Relaxed crystal structures

Pt5Ga (P63/mcm), relaxed in r2SCAN:
{"group": "P6_3/mcm", "cell": {"a": 4.811, "c": 9.065}, "sites": [["Pt", "6g", 0.3363, 0, 0.25], ["Pt", "4d", "1/3", "2/3", 0], ["Ga", "2b", 0, 0, 0]]}

Ir5Ga (P63/mcm), relaxed in r2SCAN:
{"group": "P6_3/mcm", "cell": {"a": 4.731, "c": 8.801}, "sites": [["Ir", "6g", 0.3353, 0, 0.25], ["Ir", "4d", "1/3", "2/3", 0], ["Ga", "2b", 0, 0, 0]]}

ScGaTe3 (P63/mcm), relaxed in r2SCAN:
{"group": "P6_3/mcm", "cell": {"a": 7.185, "c": 16.594}, "sites": [["Sc", "4d", "1/3", "2/3", 0], ["Ga", "4e", 0, 0, 0.0956], ["Te", "12k", 0.3533, 0, 0.1098]]}

Ga3AsTe2 (P63/mcm), relaxed in r2SCAN:
{"group": "P6_3/mcm", "cell": {"a": 7.041, "c": 17.887}, "sites": [["Ga", "12k", 0.3088, 0, 0.1796], ["As", "4e", 0, 0, 0.1205], ["Te", "8h", "1/3", "2/3", 0.1197]]}

Au5Ga (P63/mcm), relaxed in r2SCAN:
{"group": "P6_3/mcm", "cell": {"a": 5.097, "c": 9.217}, "sites": [["Au", "6g", 0.3232, 0, 0.25], ["Au", "4d", "1/3", "2/3", 0], ["Ga", "2b", 0, 0, 0]]}

Pt5Ga (P63/mcm), relaxed in r2SCAN:
{"group": "P6_3/mcm", "cell": {"a": 4.801, "c": 18.217}, "sites": [["Pt", "12k", 0.3356, 0, 0.1244], ["Pt", "4d", "1/3", "2/3", 0], ["Pt", "4c", "1/3", "2/3", 0.25], ["Ga", "2b", 0, 0, 0], ["Ga", "2a", 0, 0, 0.25]]}

Pd2Pt3Ga (P63/mcm), relaxed in r2SCAN:
{"group": "P6_3/mcm", "cell": {"a": 4.758, "c": 9.138}, "sites": [["Pt", "6g", 0.3323, 0, 0.25], ["Pd", "4d", "1/3", "2/3", 0], ["Ga", "2b", 0, 0, 0]]}

Pd2Pt3Ga (P63/mcm), relaxed in PBEsol:
{"group": "P6_3/mcm", "cell": {"a": 4.739, "c": 9.052}, "sites": [["Pt", "6g", 0.3339, 0, 0.25], ["Pd", "4d", "1/3", "2/3", 0], ["Ga", "2b", 0, 0, 0]]}

Pt3Cu2Ga (P63/mcm), relaxed in PBEsol:
{"group": "P6_3/mcm", "cell": {"a": 4.774, "c": 8.392}, "sites": [["Pt", "6g", 0.335, 0, 0.25], ["Cu", "4d", "1/3", "2/3", 0], ["Ga", "2b", 0, 0, 0]]}

Rh2Pt3Ga (P63/mcm), relaxed in PBEsol:
{"group": "P6_3/mcm", "cell": {"a": 4.721, "c": 8.951}, "sites": [["Pt", "6g", 0.3394, 0, 0.25], ["Rh", "4d", "1/3", "2/3", 0], ["Ga", "2b", 0, 0, 0]]}

PdPt6Ga2 (P63/mcm), relaxed in PBEsol:
{"group": "P6_3/mcm", "cell": {"a": 4.827, "c": 13.169}, "sites": [["Pt", "12k", 0.3396, 0, 0.0889], ["Ga", "4c", "1/3", "2/3", 0.25], ["Pd", "2a", 0, 0, 0.25]]}
